Relaxed structures from a DFT study of the Σ41 (338)[1-10] symmetric tilt grain boundary in bcc Ta

They can include metastable forms and reference structures, such as a clean host or a free molecule. Learned potentials proposed many of the starting structures, and made any amorphous part.

One form of the boundary (Ta72), relaxed in r2SCAN:
72
Lattice="4.6737 0 0 -2.3369 10.5806 0 0 0 26.7678" pbc="T T T"
Ta 1.168 9.663 0.252
Ta 1.168 6.786 0.609
Ta 1.168 3.928 0.771
Ta 1.168 1.103 1.136
Ta -1.168 8.866 1.741
Ta -1.168 6.015 2.006
Ta 3.505 3.149 2.202
Ta 3.505 0.286 2.687
Ta 1.168 8.074 3.225
Ta 1.168 5.228 3.389
Ta 1.168 2.373 3.618
Ta -1.168 10.141 4.351
Ta -1.168 7.294 4.624
Ta 3.505 4.427 4.759
Ta 3.505 1.516 4.981
Ta 1.168 9.414 5.888
Ta 1.168 6.59 6.029
Ta 1.168 3.693 6.161
Ta 1.168 0.583 7.074
Ta 3.505 2.433 7.345
Ta -1.168 5.351 7.408
Ta -1.168 8.261 7.363
Ta 1.168 3.153 8.804
Ta 1.168 6.194 8.787
Ta 1.168 9.093 8.804
Ta 3.505 1.252 9.683
Ta 3.505 4.175 10.034
Ta -1.168 7.09 10.096
Ta -1.168 9.985 10.209
Ta 1.168 2.154 11.247
Ta 1.168 5.069 11.375
Ta 1.168 7.919 11.495
Ta 3.505 0.106 12.053
Ta 3.505 2.99 12.59
Ta -1.168 5.869 12.764
Ta -1.168 8.714 12.952
Ta 1.168 0.918 13.636
Ta 1.168 3.794 13.993
Ta 1.168 6.652 14.155
Ta 1.168 9.478 14.52
Ta 3.505 1.714 15.125
Ta 3.505 4.566 15.39
Ta -1.168 7.432 15.586
Ta -1.168 10.294 16.071
Ta 1.168 2.507 16.609
Ta 1.168 5.352 16.773
Ta 1.168 8.208 17.002
Ta 3.505 0.44 17.734
Ta 3.505 3.286 18.008
Ta -1.168 6.154 18.142
Ta -1.168 9.065 18.364
Ta 1.168 1.166 19.272
Ta 1.168 3.991 19.413
Ta 1.168 6.888 19.545
Ta 1.168 9.998 20.458
Ta 3.505 2.32 20.747
Ta -1.168 8.148 20.729
Ta 3.505 5.229 20.792
Ta 1.168 1.488 22.188
Ta 1.168 4.386 22.171
Ta 1.168 7.427 22.188
Ta -1.168 9.328 23.067
Ta -1.168 6.406 23.418
Ta 3.505 3.49 23.48
Ta 3.505 0.595 23.592
Ta 1.168 8.426 24.631
Ta 1.168 5.512 24.759
Ta 1.168 2.661 24.879
Ta -1.168 10.475 25.437
Ta -1.168 7.59 25.974
Ta 3.505 4.712 26.148
Ta 3.505 1.867 26.336

One form of the boundary (Ta66), relaxed in r2SCAN:
66
Lattice="4.6737 0 0 -2.3369 10.5806 0 0 0 24.5393" pbc="T T T"
Ta 2.337 7.644 0.175
Ta 2.337 4.81 0.322
Ta 2.337 1.966 0.557
Ta 0 9.648 1.125
Ta 0 6.872 1.619
Ta 0 4.031 1.733
Ta 0 1.137 1.913
Ta 2.337 8.941 2.907
Ta 2.337 6.062 3.011
Ta 2.337 3.167 3.099
Ta 2.337 0.23 3.467
Ta 0 2.171 4.334
Ta 0 5.18 4.336
Ta 0 8.058 4.311
Ta 2.337 4.355 5.723
Ta 2.337 1.445 5.771
Ta 2.337 7.25 5.766
Ta 2.337 10.154 6.003
Ta 0 2.698 6.976
Ta 0 5.59 7.113
Ta 0 8.413 7.22
Ta 2.337 0.529 8.123
Ta 2.337 3.445 8.376
Ta 2.337 6.293 8.531
Ta 2.337 9.143 8.731
Ta 0 1.391 9.477
Ta 0 4.225 9.777
Ta 0 7.054 9.918
Ta 0 9.858 10.383
Ta 2.337 2.17 10.914
Ta 2.337 4.998 11.191
Ta 2.337 7.829 11.369
Ta 0 0.125 11.852
Ta 0 2.937 12.445
Ta 0 5.77 12.591
Ta 0 8.615 12.827
Ta 2.337 0.932 13.395
Ta 2.337 3.708 13.889
Ta 2.337 6.55 14.003
Ta 2.337 9.443 14.182
Ta 0 1.64 15.177
Ta 0 4.518 15.281
Ta 0 7.413 15.369
Ta 0 10.35 15.736
Ta 2.337 2.522 16.581
Ta 2.337 5.4 16.605
Ta 2.337 8.41 16.604
Ta 0 3.331 18.035
Ta 0 6.226 17.993
Ta 0 9.136 18.041
Ta 0 0.426 18.272
Ta 2.337 7.883 19.245
Ta 2.337 4.991 19.383
Ta 2.337 2.167 19.49
Ta 0 10.051 20.392
Ta 0 7.136 20.646
Ta 0 4.288 20.801
Ta 0 1.438 21.001
Ta 2.337 9.189 21.747
Ta 2.337 6.356 22.047
Ta 2.337 3.527 22.187
Ta 2.337 0.723 22.652
Ta 0 8.41 23.183
Ta 0 5.583 23.461
Ta 0 2.751 23.639
Ta 2.337 10.455 24.121

One form of the boundary (Ta66), relaxed in r2SCAN:
66
Lattice="4.6737 0 0 -2.3369 10.5806 0 0 0 24.5394" pbc="T T T"
Ta 2.337 8.615 0.106
Ta 2.337 5.77 0.341
Ta 2.337 2.937 0.488
Ta 2.337 0.125 1.081
Ta 0 7.829 1.563
Ta 0 4.998 1.742
Ta 0 2.171 2.019
Ta 2.337 9.858 2.55
Ta 2.337 7.054 3.015
Ta 2.337 4.225 3.156
Ta 2.337 1.391 3.456
Ta 0 9.143 4.201
Ta 0 6.293 4.401
Ta 0 3.445 4.557
Ta 0 0.53 4.81
Ta 2.337 8.413 5.712
Ta 2.337 5.59 5.819
Ta 2.337 2.698 5.957
Ta 0 10.155 6.93
Ta 0 1.445 7.161
Ta 0 4.355 7.209
Ta 0 7.25 7.167
Ta 2.337 2.171 8.599
Ta 2.337 5.181 8.597
Ta 2.337 8.058 8.621
Ta 0 0.23 9.466
Ta 0 3.167 9.833
Ta 0 6.062 9.921
Ta 0 8.941 10.026
Ta 2.337 1.137 11.02
Ta 2.337 4.031 11.2
Ta 2.337 6.872 11.314
Ta 2.337 9.648 11.807
Ta 0 1.966 12.375
Ta 0 4.81 12.611
Ta 0 7.644 12.757
Ta 0 10.455 13.351
Ta 2.337 2.751 13.833
Ta 2.337 5.583 14.011
Ta 2.337 8.41 14.289
Ta 0 0.723 14.82
Ta 0 3.527 15.285
Ta 0 6.356 15.425
Ta 0 9.189 15.726
Ta 2.337 1.438 16.471
Ta 2.337 4.288 16.671
Ta 2.337 7.136 16.826
Ta 2.337 10.051 17.08
Ta 0 2.167 17.982
Ta 0 4.991 18.089
Ta 0 7.882 18.227
Ta 2.337 0.426 19.199
Ta 2.337 3.33 19.437
Ta 2.337 9.136 19.431
Ta 2.337 6.226 19.479
Ta 0 2.522 20.891
Ta 0 5.4 20.867
Ta 0 8.41 20.868
Ta 2.337 10.35 21.736
Ta 2.337 7.413 22.103
Ta 2.337 4.518 22.191
Ta 2.337 1.64 22.295
Ta 0 9.443 23.29
Ta 0 6.55 23.469
Ta 0 3.708 23.583
Ta 0 0.932 24.077

One form of the boundary (Ta146), relaxed in r2SCAN:
146
Lattice="9.3474 0 0 -2.3369 10.5806 0 0 0 27.0566" pbc="T T T"
Ta 1.16 9.289 0.228
Ta 5.854 9.298 0.259
Ta 5.847 6.432 0.599
Ta 1.162 6.452 0.56
Ta 1.154 3.604 0.734
Ta 5.854 3.575 0.775
Ta 5.861 0.747 1.2
Ta 1.149 0.762 1.152
Ta 3.514 8.484 1.704
Ta -1.173 8.522 1.754
Ta 3.503 5.649 1.98
Ta -1.168 5.674 1.984
Ta 3.511 2.813 2.197
Ta 8.169 2.815 2.203
Ta 1.132 10.53 2.683
Ta 5.878 10.527 2.706
Ta 1.146 7.73 3.195
Ta 5.867 7.725 3.228
Ta 1.161 4.898 3.375
Ta 5.85 4.868 3.381
Ta 1.162 2.029 3.573
Ta 5.845 1.983 3.677
Ta 3.506 9.668 4.182
Ta -1.169 9.787 4.458
Ta 3.499 6.882 4.626
Ta -1.16 6.965 4.676
Ta 3.519 4.051 4.769
Ta 8.168 4.068 4.789
Ta 3.406 1.146 5.095
Ta 8.277 1.153 5.114
Ta 1.156 8.967 5.896
Ta 5.857 8.966 5.91
Ta 1.167 3.137 6.049
Ta 1.171 6.105 5.989
Ta 5.842 6.109 6.01
Ta 5.844 3.237 6.118
Ta 5.841 0.315 6.397
Ta 3.492 8.163 7.34
Ta 3.474 5.326 7.397
Ta -1.136 5.356 7.41
Ta -1.152 8.246 7.424
Ta 3.478 2.405 7.474
Ta 8.199 2.417 7.481
Ta 1.166 0.558 7.682
Ta 1.168 3.746 8.685
Ta 5.842 4.057 8.744
Ta 5.834 1.272 8.769
Ta 1.174 6.734 8.761
Ta 5.845 6.838 8.763
Ta 1.26 9.619 8.845
Ta 5.758 9.646 8.832
Ta 3.319 1.704 9.961
Ta 8.363 1.717 9.958
Ta 3.452 4.623 10.119
Ta 8.231 4.632 10.117
Ta -1.143 7.468 10.207
Ta 3.485 7.466 10.206
Ta -1.164 10.261 10.481
Ta 3.5 10.223 10.825
Ta 1.166 2.59 11.326
Ta 5.843 2.561 11.292
Ta 5.838 5.441 11.467
Ta 1.175 5.458 11.465
Ta 1.158 8.278 11.618
Ta 5.857 8.264 11.597
Ta 3.482 0.469 12.282
Ta 8.201 0.461 12.258
Ta 3.502 3.362 12.678
Ta 8.182 3.36 12.676
Ta -1.158 6.232 12.858
Ta 3.497 6.218 12.881
Ta -1.168 9.043 13.154
Ta 3.509 9.029 13.223
Ta 1.157 1.282 13.787
Ta 5.851 1.291 13.756
Ta 1.164 4.148 14.127
Ta 5.849 4.129 14.088
Ta 1.157 7.006 14.303
Ta 5.856 6.976 14.262
Ta 1.149 9.834 14.728
Ta 5.862 9.819 14.68
Ta 3.497 2.096 15.233
Ta 8.183 2.059 15.282
Ta 3.507 4.932 15.509
Ta 8.179 4.907 15.512
Ta -1.158 7.766 15.731
Ta 3.5 7.767 15.725
Ta 1.133 0.053 16.234
Ta 5.879 0.051 16.211
Ta 5.865 2.85 16.724
Ta 1.143 2.855 16.757
Ta 1.161 5.713 16.91
Ta 5.85 5.682 16.904
Ta 5.848 8.552 17.102
Ta 1.165 8.598 17.206
Ta 3.505 0.912 17.71
Ta 8.179 0.793 17.987
Ta 8.171 3.615 18.205
Ta 3.512 3.699 18.154
Ta -1.157 6.512 18.317
Ta 3.491 6.53 18.298
Ta -1.266 9.427 18.642
Ta 3.604 9.435 18.624
Ta 1.153 1.615 19.439
Ta 5.854 1.613 19.425
Ta 1.169 4.472 19.539
Ta 5.84 4.476 19.517
Ta 1.167 7.343 19.647
Ta 5.844 7.443 19.578
Ta 1.17 10.265 19.925
Ta 3.519 2.418 20.868
Ta 8.147 5.225 20.938
Ta 3.537 5.255 20.926
Ta 8.163 2.334 20.952
Ta -1.188 8.163 21.009
Ta 3.532 8.176 21.003
Ta 5.844 10.022 21.21
Ta 5.843 6.835 22.214
Ta 1.165 3.743 22.292
Ta 5.837 3.846 22.29
Ta 1.169 6.524 22.272
Ta 1.177 9.308 22.297
Ta 1.253 0.934 22.36
Ta 5.751 0.962 22.373
Ta -1.353 8.864 23.487
Ta 3.692 8.877 23.489
Ta -1.22 5.949 23.645
Ta 3.558 5.957 23.647
Ta 3.526 3.115 23.734
Ta 8.154 3.112 23.735
Ta 8.175 0.319 24.009
Ta 3.51 0.358 24.353
Ta 1.167 8.02 24.821
Ta 5.844 7.991 24.855
Ta 1.172 5.14 24.995
Ta 5.836 5.123 24.993
Ta 1.154 2.316 25.125
Ta 5.853 2.303 25.146
Ta -1.19 10.119 25.787
Ta 3.529 10.112 25.81
Ta -1.172 7.221 26.204
Ta 3.509 7.219 26.206
Ta 8.168 4.349 26.386
Ta 3.514 4.363 26.41
Ta 8.178 1.537 26.682
Ta 3.502 1.551 26.752

One form of the boundary (Ta72), relaxed in r2SCAN:
72
Lattice="4.6737 0 0 -2.3369 10.5806 0 0 0 26.7679" pbc="T T T"
Ta 1.168 7.59 0.518
Ta 1.168 4.712 0.692
Ta 1.168 1.867 0.88
Ta -1.168 9.663 1.563
Ta -1.168 6.786 1.92
Ta 3.505 3.928 2.082
Ta 3.505 1.103 2.448
Ta 1.168 8.866 3.053
Ta 1.168 6.015 3.318
Ta 1.168 3.149 3.514
Ta 1.168 0.286 3.999
Ta -1.168 8.074 4.537
Ta 3.505 5.228 4.7
Ta 3.505 2.373 4.929
Ta 1.168 10.141 5.662
Ta 1.168 7.294 5.936
Ta 1.168 4.427 6.07
Ta 1.168 1.516 6.292
Ta -1.168 9.414 7.199
Ta -1.168 6.59 7.341
Ta 3.505 3.693 7.473
Ta 3.505 0.583 8.386
Ta 1.168 2.433 8.657
Ta 1.168 5.351 8.719
Ta 1.168 8.261 8.675
Ta 3.505 3.153 10.115
Ta -1.168 6.194 10.099
Ta -1.168 9.093 10.116
Ta 1.168 1.253 10.995
Ta 1.168 4.175 11.346
Ta 1.168 7.09 11.407
Ta 1.168 9.985 11.52
Ta 3.505 2.155 12.559
Ta 3.505 5.069 12.687
Ta -1.168 7.919 12.806
Ta 1.168 0.106 13.365
Ta 1.168 2.99 13.902
Ta 1.168 5.869 14.076
Ta 1.168 8.714 14.264
Ta 3.505 0.918 14.947
Ta 3.505 3.794 15.304
Ta -1.168 6.652 15.466
Ta -1.168 9.478 15.832
Ta 1.168 1.714 16.437
Ta 1.168 4.566 16.701
Ta 1.168 7.432 16.898
Ta 1.168 10.294 17.383
Ta 3.505 2.507 17.921
Ta -1.168 5.352 18.084
Ta -1.168 8.208 18.313
Ta 1.168 0.44 19.046
Ta 1.168 3.286 19.32
Ta 1.168 6.154 19.454
Ta 1.168 9.065 19.676
Ta 3.505 1.166 20.583
Ta 3.505 3.991 20.725
Ta -1.168 6.888 20.857
Ta -1.168 9.998 21.769
Ta 1.168 8.148 22.041
Ta 1.168 2.32 22.059
Ta 1.168 5.229 22.103
Ta 3.505 1.488 23.5
Ta 3.505 4.386 23.483
Ta -1.168 7.427 23.499
Ta 1.168 9.328 24.379
Ta 1.168 6.406 24.73
Ta 1.168 3.49 24.791
Ta 1.168 0.595 24.904
Ta -1.168 8.426 25.942
Ta -1.168 5.512 26.071
Ta 3.505 2.661 26.19
Ta 1.168 10.475 26.749

The cleaved cell (Ta72, net moment 2.7 μB), relaxed in r2SCAN:
72
Lattice="4.6737 0 0 -2.3369 10.5806 0 0 0 39.7678" pbc="T T F"
Ta 1.17 3.334 7.128
Ta 1.17 6.084 7.285
Ta 1.17 8.944 7.67
Ta 3.507 1.411 8.05
Ta 3.507 4.274 8.285
Ta -1.167 7.121 8.576
Ta -1.167 9.94 8.935
Ta 1.17 2.182 9.437
Ta 1.17 5.002 9.74
Ta 1.17 7.83 10.053
Ta 3.507 0.064 10.405
Ta 3.507 2.93 10.881
Ta -1.167 5.798 11.163
Ta -1.167 8.657 11.508
Ta 1.17 0.912 11.951
Ta 1.17 3.756 12.343
Ta 1.17 6.611 12.575
Ta 1.17 9.47 12.966
Ta 3.507 1.69 13.474
Ta 3.507 4.518 13.758
Ta -1.167 7.389 14.037
Ta -1.167 10.288 14.46
Ta 1.17 2.477 14.972
Ta 1.17 5.303 15.175
Ta 1.17 8.183 15.413
Ta 3.507 0.43 16.122
Ta 3.507 3.267 16.383
Ta -1.167 6.121 16.55
Ta -1.167 9.058 16.758
Ta 1.17 1.148 17.663
Ta 1.17 3.961 17.811
Ta 1.17 6.868 17.934
Ta 1.17 9.987 18.889
Ta 3.507 2.301 19.141
Ta -1.167 8.125 19.118
Ta 3.507 5.2 19.185
Ta 1.17 1.477 20.587
Ta 1.17 4.366 20.565
Ta 1.17 7.39 20.571
Ta -1.167 9.313 21.446
Ta -1.167 6.385 21.801
Ta 3.507 3.478 21.881
Ta 3.507 0.593 21.991
Ta 1.17 8.416 22.995
Ta 1.17 5.5 23.136
Ta 1.17 2.667 23.288
Ta -1.167 10.486 23.813
Ta -1.167 7.583 24.334
Ta 3.507 4.704 24.554
Ta 3.507 1.872 24.752
Ta 1.17 9.676 25.373
Ta 1.17 6.775 25.732
Ta 1.17 3.923 25.967
Ta 1.17 1.121 26.315
Ta -1.167 8.887 26.812
Ta -1.167 6.027 27.168
Ta 3.507 3.181 27.398
Ta 3.507 0.356 27.848
Ta 1.17 8.092 28.269
Ta 1.17 5.226 28.564
Ta 1.17 2.359 28.889
Ta -1.167 10.072 29.383
Ta -1.167 7.262 29.713
Ta 3.507 4.434 30.011
Ta 3.507 1.62 30.336
Ta 1.17 9.369 30.841
Ta 1.17 6.556 31.168
Ta 1.17 3.716 31.474
Ta 1.17 0.854 31.724
Ta -1.167 8.388 32.105
Ta -1.167 5.529 32.456
Ta 3.507 2.775 32.64

The cleaved cell (Ta72, net moment 2 μB), relaxed in r2SCAN:
72
Lattice="4.6737 0 0 -2.3369 10.5806 0 0 0 39.7678" pbc="T T F"
Ta 1.17 3.366 6.947
Ta 1.17 6.096 7.209
Ta 3.507 1.419 7.947
Ta 3.507 4.217 8.119
Ta -1.167 6.949 8.447
Ta -1.167 9.866 8.829
Ta 1.17 2.116 9.236
Ta 1.17 4.922 9.597
Ta 1.17 7.831 9.703
Ta 3.507 0.069 10.269
Ta 3.507 2.902 10.692
Ta -1.167 5.788 10.977
Ta -1.167 8.628 11.26
Ta 1.17 0.864 11.75
Ta 1.17 3.706 12.188
Ta 1.17 6.582 12.36
Ta 1.17 9.421 12.76
Ta 3.507 1.668 13.296
Ta 3.507 4.505 13.562
Ta -1.167 7.372 13.818
Ta -1.167 10.261 14.255
Ta 1.17 2.452 14.791
Ta 1.17 5.294 14.968
Ta 1.17 8.167 15.213
Ta 3.507 0.401 15.938
Ta 3.507 3.239 16.191
Ta -1.167 6.098 16.341
Ta -1.167 9.034 16.551
Ta 1.17 1.124 17.47
Ta 1.17 3.939 17.611
Ta 1.17 6.843 17.735
Ta 1.17 9.962 18.682
Ta 3.507 2.279 18.944
Ta -1.167 8.107 18.915
Ta 3.507 5.186 18.98
Ta 1.17 1.466 20.397
Ta 1.17 4.348 20.365
Ta 1.17 7.368 20.366
Ta -1.167 9.298 21.24
Ta -1.167 6.363 21.594
Ta 3.507 3.46 21.684
Ta 3.507 0.58 21.799
Ta 1.17 8.397 22.791
Ta 1.17 5.481 22.935
Ta 1.17 2.649 23.091
Ta -1.167 10.472 23.599
Ta -1.167 7.574 24.132
Ta 3.507 4.699 24.36
Ta 3.507 1.859 24.566
Ta 1.17 9.649 25.166
Ta 1.17 6.748 25.534
Ta 1.17 3.904 25.769
Ta 1.17 1.102 26.116
Ta -1.167 8.841 26.601
Ta -1.167 5.995 26.955
Ta 3.507 3.163 27.228
Ta 3.507 0.349 27.625
Ta 1.17 8.062 28.064
Ta 1.17 5.216 28.366
Ta 1.17 2.366 28.699
Ta -1.167 10.086 29.098
Ta -1.167 7.206 29.582
Ta 3.507 4.389 29.816
Ta 3.507 1.582 30.181
Ta 1.17 9.342 30.537
Ta 1.17 6.495 30.986
Ta 1.17 3.7 31.306
Ta 1.17 0.867 31.645
Ta -1.167 8.592 31.918
Ta -1.167 5.515 32.229
Ta 3.507 2.687 32.61
Ta 1.17 10.521 32.821
